Relaxed structures: Fm-3m HfN(100) on Pm-3m MgPd(100)

1 cell of HfN(100) on 1 of MgPd(100), with [01-1] along [010]; the film is strained by −1.6% and −1.6% in the plane and +0.7% along its normal. The learned potential PET-MAD placed the film on the substrate, for up to three pairs of terminations. DFT then relaxed up to 6 Å on each side of the interface, with the rest of the substrate held and the rest of the film rigid, and the same atoms of each slab alone.

The interface (6 Hf, 4 Mg, 6 N and 4 Pd atoms), relaxed in r2SCAN+rVV10:
20
Lattice="3.1422 0 0 0 3.1422 0 0 0 38.4" pbc="T T F"
Mg 3.14 0.003 7.01
Pd 1.572 1.572 8.475
Mg 0.002 0.001 10.086
Pd 1.572 1.571 11.642
Mg 0.001 0 13.235
Pd 1.571 1.571 14.814
Mg 3.142 3.141 16.4
Pd 1.57 1.57 17.92
Hf 3.14 3.141 19.894
N 1.569 1.569 20.142
N 3.14 3.14 22.176
Hf 1.569 1.569 22.348
Hf 3.14 3.14 24.536
N 1.569 1.569 24.618
Hf 1.57 1.569 26.825
N 3.141 3.14 26.825
N 1.573 1.568 29.1
Hf 3.142 3.139 29.087
Hf 1.574 1.569 31.256
N 0.004 3.14 31.476

The slab of Pm-3m MgPd(100) alone (4 Mg and 4 Pd atoms), relaxed in r2SCAN+rVV10:
8
Lattice="3.1422 0 0 0 3.1422 0 0 0 24" pbc="T T F"
Mg 3.14 0.003 6.646
Pd 1.572 1.572 8.11
Mg 0.002 0.001 9.722
Pd 1.572 1.571 11.277
Mg 0.001 0 12.894
Pd 1.572 1.572 14.469
Mg 0 0.001 16.1
Pd 1.571 1.572 17.504

The strained slab of Fm-3m HfN(100) alone (6 Hf and 6 N atoms), relaxed in r2SCAN+rVV10:
12
Lattice="3.1422 0 0 0 3.1422 0 0 0 25.6" pbc="T T F"
N 1.567 1.57 7.073
Hf 3.138 3.141 7.272
N 3.138 3.141 9.37
Hf 1.567 1.57 9.472
Hf 3.138 3.142 11.607
N 1.567 1.571 11.737
N 3.139 0 13.929
Hf 1.567 1.571 13.929
N 1.57 1.57 16.205
Hf 3.139 3.14 16.192
Hf 1.572 1.57 18.36
N 0.002 3.141 18.581

The interface (6 Hf, 4 Mg, 6 N and 4 Pd atoms), relaxed in r2SCAN+rVV10:
20
Lattice="3.1422 0 0 0 3.1422 0 0 0 38.4" pbc="T T F"
Pd 1.57 1.57 7.061
Mg 3.141 3.142 8.455
Pd 1.572 1.572 10.061
Mg 3.141 0 11.593
Pd 1.569 1.571 13.185
Mg 3.14 0 14.764
Pd 1.568 1.571 16.373
Mg 3.139 0 17.782
N 3.139 0 19.992
Hf 1.568 1.571 20.009
N 1.567 1.571 22.205
Hf 3.138 0 22.274
N 3.139 0 24.539
Hf 1.568 1.571 24.486
Hf 3.139 0 26.765
N 1.568 1.571 26.765
Hf 1.569 1.569 29.028
N 0 3.141 29.041
Hf 0.001 3.142 31.196
N 1.574 1.571 31.416

The slab of Pm-3m MgPd(100) alone (4 Mg and 4 Pd atoms), relaxed in r2SCAN+rVV10:
8
Lattice="3.1422 0 0 0 3.1422 0 0 0 24" pbc="T T F"
Pd 1.57 1.57 6.638
Mg 3.141 3.142 8.032
Pd 1.572 1.572 9.638
Mg 3.141 0 11.17
Pd 1.57 1.571 12.782
Mg 3.141 0 14.371
Pd 1.57 1.571 16.021
Mg 3.141 0 17.506
